Relaxed point defects in Ga3SbAs6Al4 (Imm2)

Each is one defect in a periodic cell, named by the atoms that it adds and removes. Nearby atoms may have rearranged, and its site needn't be the most stable one. Unless it was free, the lattice is the bulk crystal's, which may come from another functional.

One interstitial H atom (Al16As24Ga12HSb4, charge +1), loosely relaxed in HSE06:
57
Lattice="-8.1165 0 5.7368 -8.1165 0 -5.7368 -2.0291 -14.2055 2.8684" pbc="T T T"
Sb -10.183 0 -4.117
Sb -6.162 -0.002 -4.102
Ga -10.129 -2.184 -2.68
Ga -6.072 -2.204 -2.663
Al -10.134 -10.084 -2.622
Al -10.14 -6.131 -2.645
As -12.159 -2.157 -1.27
As -8.112 -2.143 -1.272
As -12.177 -10.051 -1.246
As -8.106 -10.041 -1.233
As -12.166 -6.091 -1.231
As -8.111 -6.091 -1.232
As -4.061 -2.109 -1.246
Ga -12.445 -0.004 -0.199
Ga -8.11 -0.004 -0.105
Ga -4.098 -0.005 0.024
Ga -0.057 -0.005 0.008
Ga -12.16 -12.029 0.189
Ga -8.101 -12.012 0.207
Al -12.169 -8.082 0.224
Al -8.105 -8.071 0.233
Al -4.049 -8.078 0.226
Al -12.174 -4.122 0.242
Al -8.11 -4.111 0.227
Al -4.058 -4.106 0.216
As -14.189 -12.054 1.598
As -10.14 -12.066 1.596
As -6.089 -12.1 1.625
As -14.195 -8.122 1.637
As -10.138 -8.12 1.636
As -6.075 -8.113 1.639
As -2.02 -8.114 1.637
As -14.196 -4.169 1.635
As -6.081 -4.153 1.624
As -2.033 -4.155 1.622
As -10.137 -4.149 1.63
Sb -6.147 -0.001 1.624
Sb -9.902 0 1.787
Al -14.201 -10.096 3.111
Al -10.138 -10.103 3.097
Al -6.085 -10.108 3.085
Al -14.195 -6.144 3.101
Al -10.139 -6.138 3.092
Al -6.079 -6.131 3.095
Ga -6.101 -2.194 3.077
Ga -10.113 -2.248 3.159
H -13.641 -14.202 4.263
As -12.165 -10.06 4.499
As -8.109 -10.057 4.491
As -12.165 -6.095 4.505
As -8.109 -6.099 4.504
As -8.087 -2.141 4.532
Ga -8.131 -12.021 5.945
Ga -12.14 -11.965 6.03
Al -8.109 -8.085 5.961
Al -8.108 -4.131 5.98
As -10.115 -12.069 7.404

One interstitial H atom (Al16As24Ga12HSb4, atomic moments summing to 0.5 μB), relaxed in HSE06:
57
Lattice="-8.1165 0 5.7368 -8.1165 0 -5.7368 -2.0291 -14.2055 2.8684" pbc="T T T"
Ga -8.12 -0.012 -5.72
Sb -10.151 -0.013 -4.13
Sb -6.089 -0.021 -4.129
Al -10.147 -10.122 -2.663
Al -10.141 -6.136 -2.65
Ga -10.152 -2.179 -2.649
Ga -6.091 -2.18 -2.645
As -8.109 -10.092 -1.274
As -12.169 -10.086 -1.25
As -12.183 -6.088 -1.249
As -8.124 -6.136 -1.216
As -12.181 -2.127 -1.247
As -8.122 -2.134 -1.249
As -4.06 -2.121 -1.242
Ga -12.181 -0.015 0.012
Ga -8.12 -0.025 0.019
Ga -4.062 0 0.007
Ga -12.183 -12.059 0.213
Ga -8.122 -12.051 0.207
Al -12.221 -8.092 0.174
Al -4.053 -8.092 0.198
Al -12.188 -4.108 0.224
Al -8.124 -4.124 0.209
Al -4.065 -4.102 0.229
Al -8.124 -8.174 0.261
H -8.623 -9.678 1.526
As -14.209 -12.104 1.614
As -10.15 -12.12 1.608
As -6.092 -12.088 1.61
As -14.213 -8.122 1.63
As -10.213 -8.067 1.634
As -6.067 -8.118 1.632
As -2.034 -8.121 1.628
As -14.214 -4.149 1.632
As -10.151 -4.129 1.622
As -6.099 -4.133 1.621
As -2.029 -4.149 1.628
Sb -10.15 -0.002 1.607
Sb -6.086 -0.002 1.608
Al -10.101 -10.12 3.044
Al -14.186 -10.125 3.077
Al -6.09 -10.114 3.082
Al -14.221 -6.135 3.089
Al -10.15 -6.082 3.109
Al -6.091 -6.121 3.068
Ga -10.151 -2.163 3.091
Ga -6.093 -2.168 3.087
As -12.153 -10.068 4.473
As -8.109 -10.067 4.499
As -12.186 -6.087 4.501
As -8.112 -6.093 4.499
As -8.12 -2.12 4.488
Ga -12.18 -12.036 5.942
Ga -8.127 -12.047 5.954
Al -8.126 -8.089 5.951
Al -8.12 -4.101 5.957
As -10.155 -12.102 7.352

One interstitial H atom (Al16As24Ga12HSb4, charge -1), relaxed in HSE06:
57
Lattice="-8.1165 0 5.7368 -8.1165 0 -5.7368 -2.0291 -14.2055 2.8684" pbc="T T T"
Ga -8.123 -0.001 -5.71
Al -10.107 -6.122 -2.751
Ga -6.099 -2.145 -2.67
Al -10.21 -10.102 -2.629
Ga -10.208 -2.168 -2.631
As -12.176 -6.096 -1.466
Sb -8.098 -14.184 -1.269
As -8.134 -10.075 -1.276
As -8.124 -6.089 -1.26
As -8.134 -2.099 -1.28
As -4.06 -2.103 -1.268
Sb -12.183 -14.189 -1.242
As -12.174 -9.898 -1.151
As -12.176 -2.264 -1.15
Ga -12.175 -0.073 -0.034
Ga -8.118 -0.011 0.021
Ga -12.181 -11.967 0.165
Ga -8.116 -12.024 0.22
Al -8.116 -8.097 0.174
Al -4.06 -8.077 0.187
Al -8.118 -4.082 0.177
Al -4.062 -4.099 0.191
Al -12.174 -7.696 0.396
Al -12.177 -4.472 0.371
H -12.184 -6.119 1.324
As -14.192 -12.127 1.604
As -10.157 -12.108 1.602
As -6.079 -12.076 1.622
As -14.258 -8.151 1.636
As -10.086 -8.143 1.638
As -6.096 -8.142 1.587
As -2.021 -8.141 1.586
As -14.262 -4.118 1.626
As -10.092 -4.117 1.628
As -6.099 -4.113 1.579
As -2.025 -4.105 1.58
Sb -6.081 -0.004 1.619
Ga -6.084 -14.199 2.881
Al -14.209 -6.131 3.039
Al -10.142 -6.127 3.043
Al -6.131 -6.125 2.988
Al -14.217 -10.147 3.068
Al -10.133 -10.135 3.069
Al -6.026 -10.1 3.113
Ga -6.029 -2.179 3.105
Ga -10.138 -2.147 3.072
Sb -12.192 -14.19 4.465
As -12.175 -10.063 4.465
As -8.101 -10.082 4.466
As -12.177 -6.088 4.47
As -8.112 -6.088 4.482
As -8.1 -2.092 4.46
Ga -12.178 -12.03 5.942
Al -8.117 -8.101 5.913
Al -8.123 -4.077 5.915
Ga -8.118 -12.036 5.959
As -10.158 -12.084 7.361
